Relaxed structures from a DFT study of Mg on Ga's site in free-standing monolayer GaSe

They can include metastable forms and reference structures, such as a clean host or a free molecule. Learned potentials proposed many of the starting structures, and made any amorphous part.

A slab (Ga71MgSe72, charge +2, net moment 1 μB), relaxed in r2SCAN+rVV10:
144
Lattice="22.5035 0 0 -11.2517 19.4886 0 0 0 21" pbc="T T F"
Se -3.755 8.661 8.044
Se 3.754 8.66 8.046
Se -5.629 11.907 8.044
Se 5.629 11.906 8.046
Se -1.875 18.408 8.042
Se 1.873 18.409 8.043
Se 3.762 2.172 8.091
Se 7.498 2.165 8.067
Se 11.251 2.159 8.061
Se 15.004 2.164 8.067
Se 18.74 2.172 8.091
Se -0.001 2.3 8.126
Se -1.883 5.411 8.092
Se 1.881 5.411 8.093
Se 5.625 5.411 8.064
Se 9.37 5.411 8.089
Se 13.131 5.41 8.092
Se 16.878 5.411 8.067
Se -0.001 8.645 8.083
Se 7.496 8.664 8.055
Se 11.25 8.668 8.087
Se 15.006 8.665 8.06
Se -1.884 11.905 8.092
Se 1.882 11.905 8.097
Se 9.377 11.91 8.063
Se 13.125 11.911 8.066
Se 11.251 15.143 8.091
Se -7.506 15.152 8.092
Se -3.765 15.165 8.08
Se -0.001 15.166 8.092
Se 3.763 15.166 8.083
Se 7.506 15.152 8.093
Se -9.261 18.338 8.126
Se 9.259 18.338 8.123
Se -5.625 18.412 8.092
Se 5.623 18.412 8.092
Ga -0.001 -0.001 8.451
Ga 7.528 0.003 9.233
Ga 14.974 0.003 9.233
Ga 9.378 3.234 9.222
Ga 13.123 3.232 9.222
Ga 5.653 3.265 9.248
Ga 16.849 3.264 9.248
Ga 3.768 6.515 9.233
Ga 7.489 6.508 9.222
Ga 11.249 6.498 9.214
Ga 15.013 6.507 9.222
Ga 18.736 6.517 9.233
Ga -5.62 9.748 9.218
Ga -1.888 9.725 9.223
Ga 1.886 9.723 9.223
Ga 5.622 9.745 9.217
Ga 9.36 9.748 9.222
Ga 13.139 9.748 9.222
Ga -3.774 12.993 9.223
Ga -0.003 12.994 9.216
Ga 3.773 12.993 9.223
Ga 7.494 12.966 9.233
Ga 11.25 12.958 9.248
Ga 15.011 12.966 9.233
Ga -1.888 16.259 9.223
Ga 1.884 16.26 9.223
Ga -0.001 19.479 9.217
Ga 3.843 0.061 9.314
Ga 18.661 0.06 9.314
Ga 1.974 3.296 9.314
Ga 20.528 3.297 9.315
Ga -0.001 6.489 9.258
Ga 9.384 16.13 9.314
Ga 13.12 16.129 9.314
Ga -5.631 16.242 9.257
Ga 5.631 16.243 9.257
Ga -5.62 9.749 11.65
Ga 5.622 9.746 11.649
Ga -0.001 19.478 11.649
Ga 3.818 0.011 11.743
Ga 7.54 -0.001 11.663
Ga 14.963 -0.001 11.663
Ga 18.686 0.011 11.743
Ga 9.378 3.235 11.657
Ga 13.124 3.233 11.657
Ga 1.918 3.299 11.743
Ga 5.641 3.258 11.685
Ga 16.861 3.257 11.685
Ga 20.584 3.3 11.744
Ga -3.77 6.53 11.664
Ga -0.001 6.498 11.689
Ga 3.771 6.527 11.663
Ga 7.489 6.507 11.657
Ga 11.249 6.498 11.657
Ga 15.013 6.506 11.657
Ga -1.888 9.73 11.659
Ga 1.886 9.727 11.659
Ga 9.361 9.748 11.656
Ga 13.138 9.749 11.657
Ga -7.483 12.958 11.663
Ga -3.771 12.991 11.659
Ga -0.003 12.994 11.658
Ga 3.77 12.99 11.659
Ga 7.484 12.958 11.663
Ga 11.25 12.972 11.685
Ga -5.623 16.238 11.688
Ga 5.623 16.239 11.688
Ga 9.353 16.177 11.743
Ga 13.15 16.175 11.743
Ga -1.884 16.258 11.659
Ga 1.88 16.258 11.659
Mg 0 0 12.723
Se 7.513 2.163 12.828
Se 11.251 2.157 12.81
Se 14.988 2.163 12.828
Se 5.631 5.425 12.83
Se 9.373 5.412 12.785
Se 13.128 5.412 12.782
Se 16.872 5.425 12.828
Se -1.912 5.477 12.85
Se 1.911 5.477 12.848
Se -3.764 8.678 12.834
Se -0.001 8.673 12.815
Se 3.763 8.677 12.832
Se 7.495 8.665 12.816
Se 11.25 8.664 12.786
Se 15.008 8.666 12.812
Se -5.619 11.891 12.834
Se -1.88 11.908 12.785
Se 1.878 11.907 12.78
Se 5.619 11.89 12.831
Se 9.369 11.897 12.831
Se 13.134 11.899 12.829
Se -7.464 15.094 12.848
Se 7.464 15.094 12.847
Se -3.74 15.151 12.818
Se -0.001 15.162 12.786
Se 3.739 15.152 12.815
Se -5.553 18.404 12.849
Se -1.856 18.407 12.835
Se 1.854 18.408 12.835
Se 5.552 18.405 12.849
Se 3.777 2.18 12.882
Se 18.725 2.18 12.882
Se 11.251 15.126 12.882
Se -0.001 2.44 12.957
Se -9.139 18.268 12.956
Se 9.138 18.268 12.958

A slab (Ga71MgSe72, net moment 1 μB), relaxed in r2SCAN+rVV10:
144
Lattice="22.5035 0 0 -11.2517 19.4886 0 0 0 21" pbc="T T F"
Se 0 2.212 8.143
Se 3.747 2.162 8.117
Se 7.498 2.166 8.081
Se 11.251 2.166 8.07
Se 15.006 2.166 8.081
Se 18.758 2.163 8.112
Se -1.876 5.416 8.096
Se 1.878 5.416 8.092
Se 5.625 5.411 8.08
Se 9.376 5.413 8.069
Se 13.127 5.413 8.068
Se 16.878 5.411 8.079
Se -3.75 8.664 8.067
Se 0 8.658 8.082
Se 3.751 8.663 8.067
Se 7.502 8.661 8.07
Se 11.252 8.662 8.068
Se 15.002 8.662 8.069
Se -5.625 11.91 8.068
Se -1.876 11.91 8.072
Se 1.876 11.91 8.072
Se 5.625 11.909 8.067
Se 9.379 11.912 8.079
Se 13.125 11.913 8.08
Se -7.502 15.157 8.099
Se -3.755 15.16 8.084
Se 0 15.159 8.072
Se 3.755 15.16 8.083
Se 7.502 15.156 8.1
Se 11.252 15.163 8.12
Se -9.338 18.384 8.149
Se -5.625 18.407 8.098
Se -1.874 18.406 8.068
Se 1.874 18.405 8.068
Se 5.625 18.407 8.097
Se 9.338 18.384 8.146
Ga -0.001 0.002 9.144
Ga 7.515 0.001 9.242
Ga 11.252 0 9.228
Ga 14.989 0.001 9.241
Ga 9.378 3.25 9.232
Ga 13.125 3.251 9.232
Ga -3.759 6.508 9.241
Ga 3.759 6.507 9.239
Ga 7.504 6.496 9.232
Ga 11.252 6.496 9.227
Ga 15 6.497 9.23
Ga -5.626 9.744 9.227
Ga -1.878 9.746 9.233
Ga 1.878 9.746 9.234
Ga 5.626 9.745 9.227
Ga 9.378 9.742 9.232
Ga 13.126 9.742 9.231
Ga -7.496 12.98 9.242
Ga -3.751 12.99 9.234
Ga 0 12.993 9.231
Ga 3.752 12.99 9.233
Ga 7.496 12.979 9.242
Ga -1.873 16.243 9.234
Ga 1.873 16.242 9.234
Ga 3.791 0.012 9.303
Ga 18.713 0.014 9.299
Ga 1.906 3.279 9.296
Ga 5.635 3.253 9.255
Ga 16.872 3.252 9.252
Ga 20.596 3.277 9.3
Ga 0.001 6.5 9.255
Ga 11.252 12.982 9.256
Ga -5.623 16.239 9.259
Ga 5.623 16.24 9.259
Ga 9.368 16.2 9.304
Ga 13.137 16.2 9.306
Ga 7.527 0 11.673
Ga 11.252 0.001 11.659
Ga 14.978 -0.001 11.671
Ga 16.875 3.25 11.683
Ga -1.881 3.286 11.732
Ga 1.88 3.284 11.727
Ga 5.63 3.251 11.687
Ga 9.379 3.251 11.664
Ga 13.126 3.251 11.663
Ga -3.762 6.519 11.671
Ga -0.001 6.506 11.687
Ga 3.763 6.518 11.67
Ga 7.504 6.496 11.663
Ga 11.252 6.496 11.659
Ga 15 6.496 11.661
Ga -5.626 9.744 11.659
Ga -1.878 9.749 11.665
Ga 1.879 9.748 11.665
Ga 5.626 9.745 11.658
Ga 9.378 9.742 11.663
Ga 13.126 9.741 11.662
Ga -7.488 12.971 11.673
Ga -3.748 12.988 11.666
Ga 0 12.993 11.662
Ga 3.748 12.988 11.665
Ga 7.487 12.971 11.672
Ga 11.251 12.987 11.688
Ga -9.346 16.215 11.737
Ga -5.615 16.234 11.691
Ga -1.87 16.241 11.666
Ga 1.87 16.241 11.665
Ga 5.616 16.235 11.691
Ga 9.346 16.218 11.734
Ga -7.465 19.474 11.734
Ga 7.466 19.473 11.731
Mg -11.25 19.484 12.014
Se 7.513 2.167 12.832
Se 11.252 2.166 12.819
Se 14.991 2.167 12.83
Se 5.632 5.423 12.832
Se 9.38 5.416 12.821
Se 13.124 5.416 12.821
Se 16.871 5.423 12.829
Se 1.9 5.465 12.848
Se -3.757 8.678 12.829
Se 0 8.678 12.828
Se 3.758 8.678 12.828
Se 7.502 8.662 12.818
Se 11.252 8.658 12.821
Se 15.002 8.661 12.818
Se -5.615 11.896 12.829
Se -1.872 11.911 12.824
Se 1.872 11.911 12.823
Se 5.615 11.895 12.829
Se 9.371 11.898 12.832
Se 13.132 11.898 12.831
Se -3.734 15.149 12.83
Se 3.735 15.149 12.83
Se 0 15.154 12.824
Se -1.857 18.404 12.829
Se 1.858 18.404 12.829
Se 3.764 2.174 12.861
Se 18.739 2.172 12.86
Se 0 2.331 12.923
Se -1.899 5.466 12.851
Se -7.465 15.109 12.855
Se 7.467 15.11 12.852
Se 11.251 15.141 12.864
Se -9.227 18.319 12.933
Se 9.23 18.322 12.929
Se -5.566 18.4 12.854
Se 5.568 18.401 12.852

A slab (Ga71MgSe72, charge -1), relaxed in r2SCAN+rVV10:
144
Lattice="22.5035 0 0 -11.2517 19.4886 0 0 0 21" pbc="T T F"
Se 0.001 2.165 8.005
Se 7.492 2.166 8.038
Se 11.252 2.166 8.033
Se 15.012 2.166 8.037
Se 5.623 5.405 8.036
Se 9.376 5.413 8.03
Se 13.128 5.413 8.029
Se 16.882 5.405 8.035
Se -3.749 8.661 8.025
Se 0.001 8.66 8.033
Se 3.751 8.661 8.026
Se 7.502 8.662 8.033
Se 11.252 8.664 8.03
Se 15.002 8.662 8.032
Se -5.626 11.912 8.027
Se -1.876 11.91 8.03
Se 1.877 11.91 8.031
Se 5.628 11.912 8.026
Se 9.382 11.918 8.036
Se 13.123 11.919 8.036
Se -3.753 15.16 8.036
Se 0 15.16 8.031
Se 3.754 15.16 8.035
Se -9.38 18.409 8.017
Se -1.877 18.406 8.028
Se 1.877 18.406 8.027
Se 9.38 18.409 8.014
Se 3.731 2.151 8.101
Se 18.774 2.153 8.094
Se -1.874 5.403 8.067
Se 1.877 5.403 8.065
Se -7.511 15.165 8.069
Se 7.512 15.164 8.067
Se 11.254 15.183 8.1
Se -5.635 18.412 8.069
Se 5.636 18.411 8.066
Ga 7.5 0 9.199
Ga 15.004 -0.001 9.198
Ga -1.82 3.221 9.234
Ga 1.82 3.223 9.234
Ga 5.614 3.241 9.213
Ga 9.37 3.245 9.19
Ga 13.134 3.245 9.189
Ga 16.893 3.241 9.209
Ga -3.75 6.496 9.196
Ga 0.002 6.495 9.207
Ga 3.751 6.496 9.197
Ga 7.496 6.492 9.189
Ga 11.252 6.496 9.186
Ga 15.009 6.492 9.187
Ga -5.621 9.747 9.184
Ga -1.874 9.741 9.187
Ga 1.876 9.742 9.189
Ga 5.623 9.748 9.185
Ga 9.378 9.753 9.189
Ga 13.127 9.753 9.188
Ga -7.501 12.994 9.198
Ga -3.753 12.994 9.189
Ga 0 12.993 9.186
Ga 3.755 12.994 9.188
Ga 7.503 12.994 9.197
Ga 11.252 13.007 9.212
Ga -5.628 16.243 9.211
Ga -1.877 16.243 9.19
Ga 1.879 16.243 9.189
Ga 5.63 16.242 9.21
Ga -9.371 16.302 9.24
Ga 9.373 16.301 9.237
Ga -7.551 19.452 9.239
Ga 0.001 19.484 9.186
Ga 7.551 19.456 9.236
Ga -0.004 0.009 9.359
Ga 7.516 0 11.627
Ga 14.99 -0.002 11.625
Ga 5.616 3.243 11.641
Ga 9.372 3.246 11.621
Ga 13.134 3.246 11.62
Ga 16.89 3.242 11.637
Ga -3.754 6.509 11.624
Ga -0.001 6.502 11.638
Ga 3.758 6.51 11.624
Ga 7.497 6.492 11.621
Ga 11.253 6.497 11.617
Ga 15.008 6.492 11.619
Ga -5.621 9.746 11.615
Ga -1.875 9.744 11.62
Ga 1.876 9.745 11.621
Ga 5.622 9.747 11.616
Ga 13.127 9.75 11.62
Ga 9.378 9.751 11.62
Ga -7.492 12.981 11.626
Ga -3.75 12.992 11.621
Ga 0 12.993 11.617
Ga 3.751 12.992 11.62
Ga 7.493 12.982 11.625
Ga 11.252 13.006 11.64
Ga -5.62 16.237 11.642
Ga -1.874 16.241 11.622
Ga 1.876 16.241 11.621
Ga 5.622 16.238 11.641
Ga 0.001 19.484 11.617
Ga -1.82 3.242 11.679
Ga 1.822 3.241 11.679
Ga -9.354 16.282 11.682
Ga 9.355 16.286 11.68
Ga -7.526 19.448 11.682
Ga 7.53 19.446 11.679
Mg 0.004 0 11.984
Se 3.748 2.165 12.793
Se 7.507 2.166 12.791
Se 11.253 2.165 12.773
Se 14.998 2.166 12.787
Se 18.757 2.165 12.788
Se 5.63 5.419 12.791
Se 9.379 5.415 12.776
Se 13.126 5.415 12.776
Se 16.876 5.419 12.786
Se -1.896 5.45 12.787
Se 1.897 5.451 12.784
Se -3.754 8.674 12.782
Se 0.001 8.677 12.786
Se 3.755 8.675 12.784
Se 7.501 8.662 12.772
Se 11.252 8.66 12.777
Se 15.004 8.662 12.771
Se -5.617 11.899 12.783
Se -1.872 11.911 12.776
Se 1.873 11.911 12.776
Se 5.617 11.9 12.783
Se 9.374 11.905 12.789
Se 13.13 11.904 12.788
Se -7.478 15.121 12.791
Se -3.736 15.15 12.788
Se 7.48 15.121 12.789
Se 0.001 15.155 12.777
Se 3.738 15.15 12.787
Se 11.252 15.161 12.796
Se -5.581 18.405 12.791
Se -1.861 18.403 12.785
Se 1.863 18.403 12.784
Se 5.583 18.405 12.79
Se 0 2.342 12.995
Se -9.221 18.316 12.992
Se 9.225 18.319 12.988

A slab (Ga71MgSe72, charge -2, net moment 1 μB), relaxed in r2SCAN+rVV10:
144
Lattice="22.5035 0 0 -11.2517 19.4886 0 0 0 21" pbc="T T F"
Se 0.005 2.161 8.009
Se 7.495 2.168 8.039
Se 11.256 2.169 8.036
Se 15.016 2.168 8.037
Se 5.624 5.407 8.04
Se 9.38 5.416 8.033
Se 13.132 5.416 8.033
Se 16.888 5.408 8.038
Se -3.745 8.661 8.03
Se 0.005 8.659 8.039
Se 3.754 8.66 8.031
Se 7.506 8.663 8.037
Se 11.256 8.665 8.033
Se 15.006 8.664 8.036
Se -5.624 11.915 8.028
Se -1.871 11.912 8.034
Se 1.88 11.911 8.035
Se 5.633 11.914 8.029
Se 9.385 11.92 8.037
Se 13.127 11.921 8.036
Se -3.75 15.163 8.037
Se 0.004 15.161 8.034
Se 3.759 15.162 8.037
Se -9.378 18.412 8.006
Se -1.875 18.41 8.029
Se 1.883 18.41 8.028
Se 9.387 18.412 8.004
Se 3.733 2.155 8.102
Se 18.78 2.156 8.1
Se -1.871 5.404 8.068
Se 1.88 5.404 8.068
Se -7.508 15.167 8.066
Se 7.517 15.166 8.066
Se 11.256 15.186 8.1
Se -5.633 18.416 8.067
Se 5.642 18.415 8.066
Ga 7.503 0.004 9.197
Ga 11.256 -0.001 9.186
Ga 15.009 0.004 9.196
Ga -1.814 3.223 9.237
Ga 1.822 3.224 9.238
Ga 5.617 3.243 9.216
Ga 9.373 3.248 9.193
Ga 13.139 3.248 9.193
Ga 16.895 3.243 9.214
Ga -3.745 6.496 9.197
Ga 0.005 6.494 9.211
Ga 3.754 6.496 9.199
Ga 7.499 6.494 9.193
Ga 11.256 6.499 9.188
Ga 15.013 6.494 9.191
Ga -5.618 9.749 9.187
Ga -1.871 9.743 9.193
Ga 1.88 9.743 9.194
Ga 5.627 9.749 9.188
Ga 9.382 9.755 9.192
Ga 13.13 9.755 9.192
Ga -7.498 12.996 9.196
Ga -3.75 12.997 9.191
Ga 0.005 12.995 9.189
Ga 3.759 12.996 9.191
Ga 7.508 12.997 9.196
Ga 11.256 13.009 9.212
Ga -5.625 16.246 9.21
Ga -1.874 16.246 9.192
Ga 1.883 16.246 9.191
Ga 5.634 16.246 9.21
Ga -9.367 16.307 9.235
Ga 9.376 16.307 9.235
Ga -7.55 19.455 9.236
Ga 7.559 19.456 9.235
Ga 0.004 0 9.352
Ga 7.518 0.003 11.627
Ga 11.256 0.001 11.62
Ga 14.994 0.003 11.626
Ga 5.617 3.243 11.647
Ga 9.376 3.247 11.627
Ga 13.136 3.247 11.627
Ga 16.895 3.243 11.645
Ga -3.752 6.51 11.627
Ga 0.004 6.504 11.645
Ga 3.761 6.51 11.628
Ga 7.5 6.497 11.628
Ga 11.256 6.499 11.62
Ga 15.012 6.497 11.626
Ga -5.62 9.748 11.621
Ga -1.87 9.745 11.628
Ga 1.879 9.745 11.629
Ga 5.629 9.747 11.622
Ga 9.38 9.752 11.627
Ga 13.132 9.752 11.626
Ga -7.49 12.984 11.625
Ga -3.747 12.997 11.626
Ga 0.005 12.995 11.622
Ga 3.756 12.997 11.626
Ga 7.499 12.984 11.626
Ga 11.256 13.01 11.643
Ga -5.616 16.24 11.643
Ga -1.872 16.243 11.627
Ga 1.881 16.243 11.626
Ga 5.625 16.241 11.643
Ga -1.82 3.244 11.684
Ga 1.827 3.243 11.683
Ga -9.353 16.291 11.682
Ga 9.362 16.292 11.681
Ga -7.53 19.451 11.683
Ga 7.539 19.451 11.681
Mg 0.004 0.003 11.975
Se 3.75 2.165 12.797
Se 7.51 2.167 12.794
Se 11.256 2.167 12.781
Se 15.003 2.167 12.792
Se 18.762 2.164 12.796
Se 1.901 5.449 12.791
Se 5.632 5.42 12.795
Se 9.383 5.417 12.78
Se 13.13 5.417 12.78
Se 16.881 5.42 12.792
Se -1.893 5.451 12.791
Se -3.752 8.674 12.787
Se 0.004 8.677 12.795
Se 3.76 8.674 12.788
Se 7.505 8.665 12.782
Se 11.256 8.662 12.78
Se 15.007 8.665 12.781
Se -5.615 11.903 12.786
Se -1.869 11.914 12.781
Se 1.878 11.914 12.781
Se 5.624 11.903 12.786
Se 9.378 11.91 12.792
Se 13.134 11.909 12.791
Se -7.478 15.124 12.789
Se 7.487 15.125 12.788
Se -3.735 15.154 12.793
Se 0.005 15.158 12.781
Se 3.744 15.154 12.793
Se 11.256 15.166 12.794
Se -5.581 18.41 12.789
Se -1.859 18.408 12.786
Se 1.868 18.408 12.786
Se 5.59 18.411 12.788
Se 0.002 2.339 12.996
Se -9.224 18.322 12.994
Se 9.232 18.323 12.994

A slab (Ga71MgSe72, charge +1), relaxed in HSE06:
144
Lattice="22.6561 0 0 -11.328 19.6207 0 0 0 21" pbc="T T F"
Se 7.558 2.185 8.049
Se 11.328 2.182 8.04
Se 15.098 2.185 8.049
Se 5.671 5.453 8.049
Se 9.443 5.452 8.039
Se 13.213 5.452 8.039
Se 16.985 5.453 8.049
Se -3.777 8.724 8.035
Se 3.777 8.724 8.035
Se 7.554 8.719 8.04
Se 11.328 8.717 8.039
Se 15.102 8.719 8.04
Se -5.661 11.988 8.035
Se -1.888 11.99 8.043
Se 1.888 11.99 8.043
Se 5.661 11.988 8.035
Se 9.441 11.983 8.049
Se 13.214 11.983 8.049
Se 0 15.261 8.043
Se -1.884 18.529 8.035
Se 1.884 18.529 8.035
Se 3.792 2.189 8.079
Se 18.864 2.189 8.079
Se 0 2.316 8.08
Se -1.895 5.45 8.081
Se 1.894 5.45 8.081
Se 0 8.713 8.052
Se 11.328 15.243 8.079
Se -7.556 15.255 8.081
Se -3.782 15.264 8.052
Se 3.782 15.264 8.052
Se 7.556 15.255 8.081
Se -9.322 18.463 8.08
Se -5.661 18.537 8.081
Se 5.661 18.537 8.081
Se 9.322 18.463 8.08
Ga 0 0 8.354
Ga 7.585 0.01 9.208
Ga 11.328 0.003 9.194
Ga 15.071 0.01 9.208
Ga 5.704 3.293 9.223
Ga 9.451 3.279 9.2
Ga 13.205 3.279 9.2
Ga 16.952 3.293 9.223
Ga 7.565 6.545 9.199
Ga 11.328 6.54 9.196
Ga 15.091 6.545 9.2
Ga 0 6.553 9.23
Ga 3.801 6.564 9.208
Ga 18.855 6.564 9.208
Ga -1.891 9.813 9.2
Ga 1.891 9.813 9.199
Ga 5.666 9.809 9.193
Ga 9.442 9.797 9.199
Ga 13.214 9.797 9.199
Ga 16.989 9.809 9.193
Ga 7.544 13.047 9.208
Ga 11.328 13.035 9.223
Ga 15.112 13.047 9.208
Ga -3.776 13.077 9.2
Ga 0 13.081 9.197
Ga 3.776 13.077 9.199
Ga -5.653 16.344 9.23
Ga 5.653 16.344 9.23
Ga -1.885 16.352 9.2
Ga 1.884 16.352 9.2
Ga 3.865 0.06 9.287
Ga 18.791 0.06 9.287
Ga 1.984 3.317 9.287
Ga 20.672 3.317 9.287
Ga 9.447 16.244 9.287
Ga 13.209 16.244 9.287
Ga 3.838 0.008 11.742
Ga 7.596 0.006 11.662
Ga 11.328 0.003 11.651
Ga 15.06 0.006 11.662
Ga 18.818 0.007 11.742
Ga 1.925 3.321 11.742
Ga 5.691 3.286 11.683
Ga 9.45 3.279 11.657
Ga 13.206 3.279 11.657
Ga 16.965 3.286 11.683
Ga 20.73 3.321 11.742
Ga 7.565 6.545 11.657
Ga 11.328 6.54 11.654
Ga 15.091 6.545 11.657
Ga 0 6.564 11.684
Ga 3.803 6.576 11.662
Ga 18.853 6.576 11.662
Ga -1.892 9.817 11.657
Ga 1.892 9.817 11.657
Ga 5.666 9.809 11.65
Ga 9.443 9.797 11.657
Ga 13.213 9.797 11.657
Ga 16.99 9.809 11.651
Ga 7.535 13.039 11.662
Ga 11.328 13.049 11.683
Ga 15.121 13.04 11.662
Ga -3.772 13.074 11.657
Ga 0 13.081 11.653
Ga 3.772 13.074 11.657
Ga -5.644 16.339 11.684
Ga 5.644 16.339 11.684
Ga 9.415 16.293 11.742
Ga 13.241 16.293 11.742
Ga -1.88 16.351 11.657
Ga 1.88 16.351 11.657
Mg 0 0 12.767
Se 7.571 2.184 12.821
Se 11.328 2.18 12.809
Se 15.085 2.184 12.821
Se -1.922 5.514 12.831
Se 1.922 5.514 12.831
Se 5.677 5.465 12.821
Se 9.445 5.454 12.813
Se 13.21 5.454 12.813
Se 16.979 5.465 12.821
Se -3.784 8.74 12.818
Se 0 8.741 12.819
Se 3.784 8.74 12.818
Se 7.552 8.721 12.809
Se 11.328 8.714 12.813
Se 15.104 8.721 12.809
Se -5.651 11.974 12.818
Se -1.885 11.992 12.81
Se 1.885 11.992 12.81
Se 5.651 11.974 12.818
Se 9.433 11.972 12.821
Se 13.223 11.972 12.821
Se -7.514 15.2 12.831
Se 7.514 15.2 12.831
Se -3.758 15.25 12.819
Se 0 15.257 12.81
Se 3.758 15.25 12.819
Se -5.592 18.528 12.831
Se -1.867 18.528 12.818
Se 1.867 18.528 12.818
Se 5.592 18.528 12.831
Se 3.804 2.196 12.863
Se 18.852 2.196 12.863
Se 11.328 15.229 12.863
Se 0 2.455 12.965
Se -9.203 18.394 12.964
Se 9.202 18.393 12.965

A slab (Ga71MgSe72, net moment 1 μB), relaxed in HSE06:
144
Lattice="22.6561 0 0 -11.328 19.6207 0 0 0 21" pbc="T T F"
Se 0 2.231 8.123
Se 3.774 2.179 8.111
Se 7.551 2.182 8.075
Se 11.328 2.181 8.068
Se 15.105 2.182 8.074
Se 18.882 2.179 8.11
Se 5.665 5.448 8.075
Se 16.991 5.448 8.074
Se -1.89 5.453 8.092
Se 1.89 5.453 8.092
Se 9.441 5.45 8.067
Se 13.216 5.451 8.067
Se -3.776 8.723 8.066
Se 0 8.718 8.078
Se 3.776 8.723 8.066
Se 7.553 8.72 8.068
Se 11.328 8.72 8.067
Se 15.103 8.72 8.068
Se -5.662 11.99 8.066
Se -1.888 11.991 8.071
Se 1.888 11.991 8.071
Se 5.662 11.99 8.066
Se 9.442 11.991 8.075
Se 13.214 11.991 8.075
Se -7.551 15.258 8.093
Se -3.778 15.262 8.078
Se 0 15.26 8.071
Se 3.778 15.262 8.078
Se 7.551 15.258 8.092
Se 11.328 15.263 8.111
Se -9.396 18.505 8.123
Se -5.661 18.531 8.093
Se -1.886 18.529 8.066
Se 1.886 18.529 8.066
Se 5.661 18.531 8.092
Se 9.396 18.505 8.123
Ga 0 0 9.089
Ga 7.566 0.003 9.23
Ga 11.328 0 9.22
Ga 15.09 0.003 9.23
Ga 5.674 3.276 9.242
Ga 9.442 3.272 9.223
Ga 13.214 3.272 9.223
Ga 16.982 3.276 9.242
Ga 0 6.546 9.246
Ga 7.555 6.541 9.223
Ga 11.328 6.54 9.22
Ga 15.101 6.541 9.223
Ga 3.786 6.551 9.23
Ga 18.87 6.551 9.23
Ga -5.664 9.81 9.22
Ga -1.89 9.811 9.225
Ga 1.89 9.811 9.225
Ga 5.664 9.81 9.22
Ga 9.441 9.808 9.223
Ga 13.215 9.808 9.223
Ga -3.776 13.078 9.225
Ga 0 13.08 9.224
Ga 3.776 13.078 9.225
Ga 7.548 13.067 9.23
Ga 11.328 13.069 9.242
Ga 15.108 13.067 9.231
Ga -5.659 16.348 9.246
Ga 5.659 16.348 9.246
Ga -1.886 16.352 9.225
Ga 1.887 16.352 9.225
Ga 3.814 0.011 9.285
Ga 18.842 0.011 9.284
Ga 1.916 3.298 9.284
Ga 20.74 3.298 9.284
Ga 9.431 16.312 9.285
Ga 13.226 16.312 9.285
Ga 7.576 0 11.685
Ga 11.328 0 11.676
Ga 15.08 0 11.685
Ga -1.891 3.306 11.739
Ga 1.89 3.306 11.739
Ga 5.669 3.273 11.699
Ga 9.442 3.273 11.679
Ga 13.214 3.273 11.679
Ga 16.987 3.273 11.698
Ga 7.555 6.54 11.679
Ga 11.328 6.54 11.676
Ga 15.101 6.54 11.679
Ga -3.788 6.561 11.685
Ga 0 6.553 11.703
Ga 3.788 6.561 11.685
Ga -5.664 9.81 11.676
Ga -1.89 9.814 11.682
Ga 1.891 9.814 11.682
Ga 5.664 9.81 11.676
Ga 9.442 9.807 11.679
Ga 13.215 9.807 11.679
Ga -7.54 13.06 11.686
Ga -3.774 13.076 11.682
Ga 0 13.08 11.679
Ga 3.774 13.076 11.682
Ga 7.54 13.06 11.685
Ga 11.328 13.075 11.699
Ga -9.41 16.33 11.74
Ga -5.653 16.344 11.703
Ga 5.653 16.344 11.703
Ga 9.41 16.33 11.74
Ga -1.883 16.351 11.682
Ga 1.884 16.351 11.682
Ga -7.519 19.605 11.74
Ga 7.52 19.605 11.739
Mg 0 0 12.042
Se 7.563 2.181 12.839
Se 11.328 2.18 12.829
Se 15.093 2.181 12.839
Se 5.67 5.459 12.839
Se 9.443 5.452 12.832
Se 13.213 5.452 12.831
Se 16.986 5.459 12.839
Se -3.782 8.734 12.838
Se 0 8.737 12.839
Se 3.782 8.734 12.838
Se 7.552 8.72 12.829
Se 11.328 8.717 12.832
Se 15.104 8.72 12.829
Se -5.655 11.978 12.838
Se -1.886 11.992 12.834
Se 1.886 11.992 12.834
Se 5.655 11.978 12.838
Se 9.436 11.981 12.839
Se 13.221 11.981 12.84
Se -3.761 15.252 12.84
Se 0 15.258 12.834
Se 3.762 15.252 12.839
Se -1.873 18.529 12.838
Se 1.873 18.529 12.838
Se 3.787 2.187 12.86
Se 18.869 2.187 12.86
Se 0 2.35 12.934
Se -1.911 5.5 12.855
Se 1.911 5.5 12.855
Se -7.52 15.216 12.855
Se 7.52 15.216 12.855
Se 11.328 15.248 12.861
Se -9.292 18.446 12.934
Se 9.293 18.446 12.934
Se -5.609 18.526 12.855
Se 5.61 18.526 12.855
